Relaxed structures: F-43m InP(100) on Fm-3m MgO(100)

2 cells of InP(100) on 4 of MgO(100), with [001] along [011]; the film is strained by +0.5% and +0.5% in the plane and −0.7% along its normal. The learned potential PET-MAD placed the film on the substrate, for up to three pairs of terminations. DFT then relaxed up to 6 Å on each side of the interface, with the rest of the substrate held and the rest of the film rigid, and the same atoms of each slab alone.

The strained slab of F-43m InP(100) alone (16 In and 16 P atoms), relaxed in r2SCAN+rVV10:
32
Lattice="5.9181 0 0 0 5.9181 0 0 0 34.56" pbc="T T F"
In 1.474 1.489 6.697
P 3.155 3.17 6.942
P 5.712 5.727 6.942
In 4.433 1.488 8.496
In 1.473 4.448 8.496
P 2.952 0.009 9.975
P 5.916 2.964 9.975
In 1.474 1.486 11.435
In 4.433 4.445 11.435
P 5.913 0.006 12.897
P 2.954 2.965 12.897
In 4.433 1.486 14.358
In 1.474 4.445 14.358
P 2.954 0.006 15.82
P 5.913 2.965 15.82
In 1.474 1.486 17.282
In 4.433 4.445 17.282
P 5.913 0.006 18.744
P 2.954 2.965 18.744
In 4.433 1.486 20.205
In 1.474 4.445 20.205
P 2.954 0.006 21.667
P 5.913 2.965 21.667
In 1.474 1.486 23.129
In 4.433 4.445 23.129
P 5.908 0.001 24.582
P 2.959 2.971 24.583
In 4.435 1.487 26.059
In 1.473 4.446 26.06
P 2.749 0.214 27.602
P 0.201 2.761 27.604
In 4.428 4.44 27.802

The interface (16 In, 36 Mg, 36 O and 16 P atoms), relaxed in r2SCAN+rVV10:
104
Lattice="5.9181 0 0 0 5.9181 0 0 0 57.6" pbc="T T F"
Mg 2.956 0 7.038
Mg 5.915 0 7.038
O 1.477 1.479 7.022
O 4.436 1.479 7.022
Mg 2.956 2.959 7.038
Mg 5.915 2.959 7.038
O 1.477 4.438 7.022
O 4.436 4.438 7.022
O 2.956 -0.001 9.145
O 5.915 -0.001 9.145
Mg 1.477 1.479 9.127
Mg 4.436 1.479 9.127
O 2.956 2.958 9.145
O 5.915 2.958 9.145
Mg 1.477 4.438 9.127
Mg 4.436 4.438 9.127
Mg 2.957 0 11.221
Mg 5.916 0 11.221
O 1.478 1.479 11.239
O 4.437 1.479 11.239
Mg 2.957 2.959 11.221
Mg 5.916 2.959 11.221
O 1.478 4.438 11.239
O 4.437 4.438 11.239
O 0 0 13.321
O 2.959 0 13.321
Mg 1.48 1.48 13.321
Mg 4.439 1.48 13.321
O 0 2.959 13.321
O 2.959 2.959 13.321
Mg 1.48 4.439 13.321
Mg 4.439 4.439 13.321
Mg 0 0 15.414
Mg 2.959 0 15.414
O 1.48 1.48 15.414
O 4.439 1.48 15.414
Mg 0 2.959 15.414
Mg 2.959 2.959 15.414
O 1.48 4.439 15.414
O 4.439 4.439 15.414
O 0 0 17.506
O 2.959 0 17.506
Mg 1.48 1.48 17.506
Mg 4.439 1.48 17.506
O 0 2.959 17.506
O 2.959 2.959 17.506
Mg 1.48 4.439 17.506
Mg 4.439 4.439 17.506
Mg 0.002 0.002 19.61
Mg 2.96 0.002 19.608
O 1.481 1.481 19.609
O 4.441 1.481 19.609
Mg 0.002 2.961 19.608
Mg 2.961 2.961 19.61
O 1.48 4.441 19.609
O 4.441 4.441 19.609
O 0.004 0.004 21.718
O 2.962 0.003 21.709
Mg 1.48 1.48 21.716
Mg 4.444 1.48 21.717
O 0.003 2.962 21.709
O 2.962 2.963 21.704
Mg 1.48 4.444 21.717
Mg 4.445 4.445 21.714
Mg 0.01 0.011 23.849
Mg 2.962 0.005 23.793
O 1.49 1.49 23.837
O 4.436 1.491 23.838
Mg 0.005 2.962 23.793
Mg 2.962 2.962 23.783
O 1.49 4.436 23.839
O 4.438 4.438 23.828
P 5.399 5.419 26.701
In 4.845 1.252 28.313
In 1.231 4.864 28.313
P 2.984 0.116 29.731
P 0.093 3.006 29.731
In 1.498 1.52 31.245
In 4.436 4.459 31.176
P 0.01 0.036 32.676
P 2.969 2.995 32.676
In 4.449 1.515 34.138
In 1.49 4.474 34.138
P 2.969 0.036 35.599
P 0.01 2.995 35.599
In 1.49 1.515 37.061
In 4.449 4.474 37.061
P 0.01 0.036 38.523
P 2.969 2.995 38.523
In 4.449 1.515 39.984
In 1.49 4.474 39.984
P 2.969 0.036 41.446
P 0.01 2.995 41.446
In 1.49 1.515 42.908
In 4.449 4.474 42.908
P 0.01 0.036 44.37
P 2.969 2.995 44.37
In 4.466 1.496 45.825
In 1.473 4.494 45.829
P 2.966 0.043 47.311
P 0.011 2.991 47.312
In 1.835 1.86 48.713
In 4.109 4.135 48.697
P 2.952 3.031 50.529

The strained slab of F-43m InP(100) alone (16 In and 16 P atoms), relaxed in r2SCAN+rVV10:
32
Lattice="5.9181 0 0 0 5.9181 0 0 0 38.4" pbc="T T F"
P 5.799 5.837 7.191
In 4.824 1.208 8.995
In 1.173 4.86 8.993
P 2.982 0.077 10.405
P 0.042 3.018 10.405
In 1.505 1.54 11.896
In 4.44 4.475 11.878
P 0.015 0.048 13.351
P 2.974 3.007 13.351
In 4.454 1.527 14.812
In 1.495 4.486 14.812
P 2.974 0.048 16.274
P 0.015 3.007 16.274
In 1.495 1.527 17.736
In 4.454 4.486 17.736
P 0.015 0.048 19.198
P 2.974 3.007 19.198
In 4.454 1.527 20.659
In 1.495 4.486 20.659
P 2.974 0.048 22.121
P 0.015 3.007 22.121
In 1.495 1.527 23.583
In 4.454 4.486 23.583
P 0.015 0.048 25.045
P 2.974 3.007 25.045
In 4.471 1.508 26.5
In 1.478 4.506 26.504
P 2.971 0.055 27.986
P 0.016 3.003 27.987
In 1.84 1.872 29.388
In 4.114 4.147 29.372
P 2.957 3.043 31.204
